Relaxed structures: P-6m2 TaN(10-11) on Cmcm YGe(001)

2 cells of TaN(10-11) on 1 of YGe(001), with [11-2-3] along [100]; the film is strained by +4.1% and −2.5% in the plane and −0.3% along its normal. The learned potential PET-MAD placed the film on the substrate, for up to three pairs of terminations. DFT then relaxed up to 6 Å on each side of the interface, with the rest of the substrate held and the rest of the film rigid, and the same atoms of each slab alone.

The interface (6 Ge, 14 N, 14 Ta and 6 Y atoms), relaxed in r2SCAN+rVV10:
40
Lattice="4.2763 0 0 2.1382 5.3425 0 0 0 38.4" pbc="T T F"
Ge 4.28 4.721 7.396
Y 4.278 1.481 7.451
Ge 2.139 0.96 9.412
Y 2.14 3.929 9.397
Y 4.279 1.52 11.422
Ge 4.277 4.486 11.432
Ge 2.139 0.96 13.397
Y 2.147 3.898 13.378
Y 4.268 1.503 15.398
Ge 4.309 4.48 15.366
Ge 2.088 0.733 17.33
Y 2.146 3.825 17.441
Ta 3.44 1.764 19.455
Ta 4.393 4.44 19.554
N 1.287 2.572 19.772
N 2.311 5.154 19.793
Ta 1.185 1.034 21.337
Ta 2.252 3.687 21.359
N 3.331 1.786 21.648
N 4.39 4.465 21.693
Ta 3.278 0.278 23.258
Ta 4.348 2.943 23.261
N 1.132 1.041 23.566
N 2.2 3.711 23.572
Ta 2.158 2.197 25.152
Ta 3.227 4.868 25.152
N 3.222 0.291 25.467
N 4.291 2.963 25.467
Ta 4.248 1.45 27.047
Ta 5.317 4.121 27.047
N 2.085 2.22 27.33
N 3.154 4.891 27.33
Ta 2.052 0.704 28.942
Ta 3.122 3.375 28.942
N 4.188 1.473 29.241
N 5.257 4.144 29.241
Ta 5.296 2.618 30.804
Ta 6.366 5.289 30.804
N 1.895 0.75 31.044
N 2.964 3.421 31.044

The slab of Cmcm YGe(001) alone (6 Ge and 6 Y atoms), relaxed in r2SCAN+rVV10:
12
Lattice="4.2763 0 0 2.1382 5.3425 0 0 0 23.04" pbc="T T F"
Ge 4.28 4.721 6.515
Y 4.278 1.481 6.57
Ge 2.139 0.96 8.53
Y 2.14 3.929 8.516
Y 4.279 1.52 10.541
Ge 4.277 4.486 10.551
Ge 2.131 0.987 12.513
Y 2.137 3.916 12.523
Y 4.28 1.533 14.546
Ge 4.283 4.527 14.53
Y 2.141 3.959 16.479
Ge 2.138 0.709 16.571

The strained slab of P-6m2 TaN(10-11) alone (14 N and 14 Ta atoms), relaxed in r2SCAN+rVV10:
28
Lattice="4.2763 0 0 2.1382 5.3425 0 0 0 25.6" pbc="T T F"
Ta 3.39 1.746 7.006
Ta 4.458 4.417 7.006
N 1.285 2.531 7.332
N 2.354 5.203 7.332
Ta 1.2 1.021 8.857
Ta 2.269 3.693 8.857
N 3.341 1.78 9.141
N 4.41 4.451 9.141
Ta 3.285 0.274 10.759
Ta 4.354 2.945 10.759
N 1.142 1.038 11.069
N 2.211 3.709 11.069
Ta 2.167 2.194 12.652
Ta 3.236 4.865 12.652
N 3.232 0.289 12.967
N 4.301 2.96 12.967
Ta 4.258 1.447 14.547
Ta 5.327 4.118 14.547
N 2.095 2.217 14.83
N 3.164 4.888 14.83
Ta 2.062 0.701 16.442
Ta 3.131 3.373 16.442
N 4.198 1.47 16.742
N 5.267 4.141 16.742
Ta 5.306 2.615 18.304
Ta 6.375 5.286 18.304
N 1.905 0.747 18.545
N 2.974 3.418 18.545
